Relaxed structures: P63/mmc SrAgP(0001) on Fm-3m BaF2(111)

2 cells of SrAgP(0001) on 2 of BaF2(111), with [2-1-10] along [10-1]; the film is strained by −0.9% and −0.9% in the plane and +0.8% along its normal. The learned potential PET-MAD placed the film on the substrate, for up to three pairs of terminations. DFT then relaxed up to 6 Å on each side of the interface, with the rest of the substrate held and the rest of the film rigid, and the same atoms of each slab alone.

The interface (12 Ag, 12 Ba, 24 F, 12 P and 12 Sr atoms), relaxed in r2SCAN+rVV10:
72
Lattice="4.3524 0 0 0 7.5386 0 0 0 60.48" pbc="T T F"
F 2.177 3.768 7.691
F 0.001 7.537 7.691
Ba 2.173 1.251 8.516
Ba 4.349 5.02 8.516
F 4.352 2.509 9.424
F 2.175 6.278 9.424
F 2.177 1.258 11.16
F 0.001 5.028 11.16
Ba 4.348 2.512 12.07
Ba 2.172 6.282 12.07
F 0 0 12.971
F 2.176 3.769 12.971
F 0 2.513 14.748
F 2.176 6.282 14.748
Ba 0 0 15.636
Ba 2.176 3.769 15.636
F 2.176 1.256 16.525
F 0 5.026 16.525
F 0 0 18.302
F 2.176 3.769 18.302
Ba 2.176 1.256 19.19
Ba 0 5.026 19.19
F 0 2.513 20.079
F 2.176 6.282 20.079
F 2.176 1.256 21.856
F 0 5.026 21.856
Ba 0 2.459 22.742
Ba 2.177 6.327 22.77
F 2.176 3.774 23.513
F 0.001 7.516 23.695
F 0.001 2.416 25.471
F 2.178 6.402 25.505
Ba 2.176 3.844 26.041
Ba 0.002 7.431 26.667
F 0 4.822 26.948
F 2.178 1.558 27.222
Sr 4.349 2.803 28.632
P 2.173 4.089 30.214
Ag 4.349 5.431 30.163
P 4.349 0.328 30.291
Ag 2.173 1.486 30.393
Sr 2.173 6.547 32.316
Sr 4.349 2.836 32.39
Ag 4.349 0.294 34.433
P 2.173 1.55 34.433
Ag 2.173 4.063 34.433
P 4.349 5.32 34.433
Sr 4.349 2.807 36.512
Sr 2.173 6.576 36.512
P 4.349 0.294 38.592
Ag 2.173 1.55 38.592
P 2.173 4.063 38.592
Ag 4.349 5.32 38.592
Sr 4.349 2.807 40.672
Sr 2.173 6.576 40.672
Ag 4.349 0.294 42.751
P 2.173 1.55 42.751
Ag 2.173 4.063 42.751
P 4.349 5.32 42.751
Sr 4.349 2.807 44.831
Sr 2.173 6.576 44.831
P 4.349 0.294 46.91
Ag 2.173 1.55 46.91
P 2.173 4.063 46.91
Ag 4.349 5.32 46.91
Sr 4.348 2.86 49.006
Sr 2.172 6.538 48.958
P 2.172 1.521 50.814
Ag 4.35 0.392 50.988
P 4.349 5.323 51.199
Ag 2.174 3.936 51.277
Sr 2.171 6.692 52.744

The strained slab of P63/mmc SrAgP(0001) alone (12 Ag, 12 P and 12 Sr atoms), relaxed in r2SCAN+rVV10:
36
Lattice="4.3524 0 0 0 7.5386 0 0 0 38.4" pbc="T T F"
Sr 4.347 2.661 7.13
P 2.171 4.04 8.607
Ag 4.347 5.419 8.604
Ag 2.171 1.44 8.908
P 4.347 0.308 9.01
Sr 4.347 2.819 10.927
Sr 2.171 6.506 10.857
Ag 4.348 0.27 12.961
P 2.171 1.526 12.961
Ag 2.171 4.039 12.961
P 4.348 5.296 12.961
Sr 4.348 2.783 15.041
Sr 2.171 6.552 15.041
P 4.348 0.27 17.12
Ag 2.171 1.526 17.12
P 2.171 4.039 17.12
Ag 4.348 5.296 17.12
Sr 4.348 2.783 19.2
Sr 2.171 6.552 19.2
Ag 4.348 0.27 21.28
P 2.171 1.526 21.28
Ag 2.171 4.039 21.28
P 4.348 5.296 21.28
Sr 4.348 2.783 23.359
Sr 2.171 6.552 23.359
P 4.348 0.27 25.439
Ag 2.171 1.526 25.439
P 2.171 4.039 25.439
Ag 4.348 5.296 25.439
Sr 4.347 2.836 27.535
Sr 2.171 6.515 27.487
P 2.171 1.497 29.342
Ag 4.349 0.369 29.516
P 4.348 5.3 29.727
Ag 2.173 3.912 29.806
Sr 2.169 6.668 31.272

The interface (12 Ag, 12 Ba, 24 F, 12 P and 12 Sr atoms), relaxed in r2SCAN+rVV10:
72
Lattice="4.3524 0 0 0 7.5386 0 0 0 60.48" pbc="T T F"
F 2.177 3.768 6.688
F 0.001 7.537 6.688
Ba 2.173 1.251 7.513
Ba 4.349 5.02 7.513
F 4.352 2.509 8.421
F 2.175 6.278 8.421
F 2.177 1.258 10.157
F 0.001 5.028 10.157
Ba 4.348 2.512 11.067
Ba 2.172 6.282 11.067
F 0 0 11.968
F 2.176 3.769 11.968
F 0 2.513 13.745
F 2.176 6.282 13.745
Ba 0 0 14.633
Ba 2.176 3.769 14.633
F 2.176 1.256 15.522
F 0 5.026 15.522
F 0 0 17.298
F 2.176 3.769 17.298
Ba 2.176 1.256 18.187
Ba 0 5.026 18.187
F 0 2.513 19.075
F 2.176 6.282 19.075
F 2.176 1.256 20.852
F 0 5.026 20.852
Ba 4.352 2.504 21.749
Ba 2.176 6.292 21.744
F 2.176 3.78 22.641
F 4.352 7.529 22.669
F 4.351 2.511 24.382
F 2.175 6.292 24.403
Ba 2.174 3.801 25.248
Ba 4.351 7.508 25.345
F 2.174 1.304 25.976
F 4.351 4.974 26.137
Ag 2.171 1.181 28.338
P 4.347 0.416 28.986
Sr 4.344 2.739 30.714
Sr 2.17 6.747 30.672
Ag 4.345 0.326 32.736
Ag 2.168 4.129 32.698
P 4.345 5.341 32.698
P 2.169 1.611 32.84
Sr 4.345 2.857 34.837
Sr 2.169 6.627 34.837
P 4.345 0.344 36.917
Ag 2.169 1.601 36.917
P 2.169 4.114 36.917
Ag 4.345 5.37 36.917
Sr 4.345 2.857 38.997
Sr 2.169 6.627 38.997
Ag 4.345 0.344 41.076
P 2.169 1.601 41.076
Ag 2.169 4.114 41.076
P 4.345 5.37 41.076
Sr 4.345 2.857 43.156
Sr 2.169 6.627 43.156
P 4.345 0.344 45.235
Ag 2.169 1.601 45.235
P 2.169 4.114 45.235
Ag 4.345 5.37 45.235
Sr 4.345 2.857 47.315
Sr 2.169 6.627 47.315
P 4.347 5.38 49.322
P 2.169 1.584 49.413
Ag 2.172 4.089 49.36
Ag 4.344 0.362 49.454
Sr 2.168 6.516 51.398
Sr 4.347 2.973 51.494
P 2.169 4.181 53.205
Ag 4.348 4.951 53.826

The strained slab of P63/mmc SrAgP(0001) alone (12 Ag, 12 P and 12 Sr atoms), relaxed in r2SCAN+rVV10:
36
Lattice="4.3524 0 0 0 7.5386 0 0 0 40.32" pbc="T T F"
Ag 2.167 1.184 7.438
P 4.343 0.434 8.041
Sr 2.166 6.75 9.743
Sr 4.341 2.747 9.8
Ag 4.342 0.333 11.821
Ag 2.165 4.139 11.79
P 4.341 5.349 11.776
P 2.166 1.621 11.926
Sr 4.341 2.868 13.921
Sr 2.165 6.637 13.921
P 4.341 0.355 16.001
Ag 2.165 1.611 16.001
P 2.165 4.124 16.001
Ag 4.341 5.38 16.001
Sr 4.341 2.868 18.08
Sr 2.165 6.637 18.08
Ag 4.341 0.355 20.16
P 2.165 1.611 20.16
Ag 2.165 4.124 20.16
P 4.341 5.38 20.16
Sr 4.341 2.868 22.239
Sr 2.165 6.637 22.239
P 4.341 0.355 24.319
Ag 2.165 1.611 24.319
P 2.165 4.124 24.319
Ag 4.341 5.38 24.319
Sr 4.341 2.868 26.398
Sr 2.165 6.637 26.398
Ag 2.168 4.099 28.444
P 4.343 5.391 28.405
Ag 4.341 0.372 28.538
P 2.165 1.595 28.496
Sr 2.165 6.526 30.482
Sr 4.344 2.983 30.578
P 2.165 4.191 32.289
Ag 4.344 4.961 32.91
